Relaxed point defects in ScSe2 (C2/m)

Each is one defect in a periodic cell, named by the atoms that it adds and removes. Nearby atoms may have rearranged, and its site needn't be the most stable one. Unless it was free, the lattice is the bulk crystal's, which may come from another functional.

One interstitial B atom (BSc16Se32, charge +3), loosely relaxed in r2SCAN:
49
Lattice="0.9087 7.7821 -5.2898 0.9087 -7.7821 -5.2898 -14.2571 0 -0.035" pbc="T T T"
Sc -10.454 -0.209 -9.588
Se -4.921 -0.032 -9.473
Se -8.34 -1.902 -9.202
Se -1.08 0.008 -9.076
Se -10.382 3.892 -6.85
Se -10.328 -3.888 -6.826
Se -3.262 -1.946 -6.751
Se -10.421 -0.105 -6.835
Se -3.248 1.928 -6.756
Sc -8.465 -5.842 -6.558
Sc -8.464 -1.937 -6.566
Se -6.549 -3.891 -6.454
Sc -8.645 1.79 -6.452
Sc -8.643 5.992 -6.458
Sc -1.397 -3.895 -6.388
Se -6.61 0.042 -6.418
Sc -1.383 -0.013 -6.391
Se 0.535 1.944 -6.362
Se -6.931 3.891 -6.446
Sc -1.396 3.888 -6.414
Se 0.537 5.836 -6.361
Se 0.531 -5.831 -6.328
Se 0.531 -1.958 -6.335
Se -5.668 3.891 -4.409
Sc -11.034 -3.895 -4.273
Sc -11.355 0.211 -4.297
Sc -11.112 3.891 -4.275
Se -5.871 -3.889 -4.195
Se -12.873 -1.954 -4.158
Se -5.828 0.036 -4.184
Sc -3.859 5.873 -4.152
Sc -3.872 -5.947 -4.126
Se -12.88 -5.828 -4.149
Sc -3.872 -1.831 -4.129
Sc -3.854 1.913 -4.147
Se -13.123 2.064 -4.11
Se -13.124 5.714 -4.109
Se -9.247 1.912 -3.907
Se -8.82 -5.571 -3.812
Se -2.137 -3.889 -3.812
Se -8.818 -2.209 -3.812
Se -1.986 -0.005 -3.786
Se -2.045 3.893 -3.787
B -7.72 -3.887 -3.284
Se -4.157 -1.934 -1.467
Se -11.331 0.104 -1.546
Se -4.172 1.94 -1.461
Se -7.518 -0.035 -1.128
Sc -2.293 0.005 -1.101

One interstitial B atom (BSc16Se32, charge +1), relaxed in r2SCAN:
49
Lattice="0.9087 7.7821 -5.2898 0.9087 -7.7821 -5.2898 -14.2571 0 -0.035" pbc="T T T"
Sc -10.363 -0.101 -9.74
Se -4.944 -0.041 -9.579
Se -8.364 -1.821 -9.332
Sc -3.012 1.854 -9.3
Se -1.16 -0.066 -8.968
Se -10.454 -3.858 -6.97
Se -10.29 0.146 -7.048
Se -10.272 3.861 -6.988
Sc -8.568 -1.906 -6.654
Se -6.815 -3.93 -6.567
Se -3.274 -2.058 -6.634
Se -3.195 1.776 -6.589
Se -3.199 5.747 -6.606
Sc -8.494 5.885 -6.6
Se -6.562 -0.056 -6.522
Sc -8.371 1.96 -6.498
Se 0.507 -5.949 -6.372
Se 0.49 -2.111 -6.39
Se 0.543 1.782 -6.417
Se 0.521 5.7 -6.396
Sc -1.431 -4.04 -6.294
Sc -1.374 -0.162 -6.259
Sc -1.372 3.729 -6.282
Se -6.635 3.956 -6.175
B -7.141 -4.388 -4.705
Sc -11.157 0.142 -4.479
Sc -11.047 -3.654 -4.391
Sc -11.09 3.966 -4.424
Se -5.845 -0.083 -4.267
Se -12.803 -5.711 -4.239
Se -12.976 -1.814 -4.21
Se -12.999 2.075 -4.207
Se -13.058 5.82 -4.166
Sc -3.948 5.787 -4.056
Se -8.754 -5.386 -4.039
Sc -3.928 -2.003 -4.041
Se -9.228 -1.719 -4.041
Sc -3.955 1.883 -4.04
Se -9.219 2.029 -4.042
Se -5.861 3.862 -3.958
Se -2.072 -3.959 -3.715
Se -2.075 -0.065 -3.67
Se -2.09 3.832 -3.709
Se -5.705 -3.995 -3.505
Se -11.341 0.013 -1.673
Sc -9.541 1.933 -1.446
Se -4.187 1.817 -1.348
Se -7.544 0.043 -1.233
Sc -2.287 -0.117 -0.982

One interstitial B atom (BSc16Se32, charge +2, atomic moments summing to 0.7 μB), loosely relaxed in r2SCAN:
49
Lattice="0.9087 7.7821 -5.2898 0.9087 -7.7821 -5.2898 -14.2571 0 -0.035" pbc="T T T"
Sc -10.387 -0.106 -9.75
Se -4.947 -0.034 -9.59
Se -8.365 -1.816 -9.332
Sc -3.012 1.846 -9.3
Se -1.152 -0.041 -8.97
Se -10.431 -3.862 -6.969
Se -10.301 0.129 -7.048
Se -10.223 3.857 -6.977
Sc -8.569 -1.902 -6.651
Se -3.277 -2.055 -6.641
Se -3.185 1.796 -6.595
Se -3.184 5.747 -6.608
Se -6.806 -3.95 -6.49
Se -6.544 -0.074 -6.537
Sc -8.39 1.899 -6.496
Se 0.523 -5.942 -6.372
Se 0.504 -2.111 -6.385
Se 0.552 1.784 -6.42
Se 0.546 5.705 -6.402
Sc -1.428 -4.037 -6.295
Sc -1.367 -0.161 -6.271
Sc -1.352 3.738 -6.278
Se -6.589 3.925 -6.268
B -7.209 -4.398 -4.642
Sc -11.165 0.138 -4.479
Sc -11.07 -3.645 -4.401
Sc -11.096 3.964 -4.431
Se -5.851 -0.075 -4.275
Se -12.815 -5.712 -4.227
Se -12.993 -1.807 -4.195
Se -13.009 2.071 -4.204
Se -13.075 5.811 -4.157
Se -5.831 3.866 -4.056
Se -8.803 -5.417 -4.017
Sc -3.911 -1.962 -4.034
Se -9.233 -1.725 -4.04
Sc -3.932 1.865 -4.034
Se -9.212 2.029 -4.033
Sc -3.917 5.821 -4.046
Se -2.113 -3.955 -3.721
Se -2.065 -0.062 -3.674
Se -2.104 3.833 -3.704
Se -5.771 -3.96 -3.441
Se -11.347 0.009 -1.681
Se -4.185 1.817 -1.352
Sc -9.548 1.912 -1.439
Sc -9.414 -1.86 -1.314
Se -7.523 0.042 -1.25
Sc -2.272 -0.113 -0.985
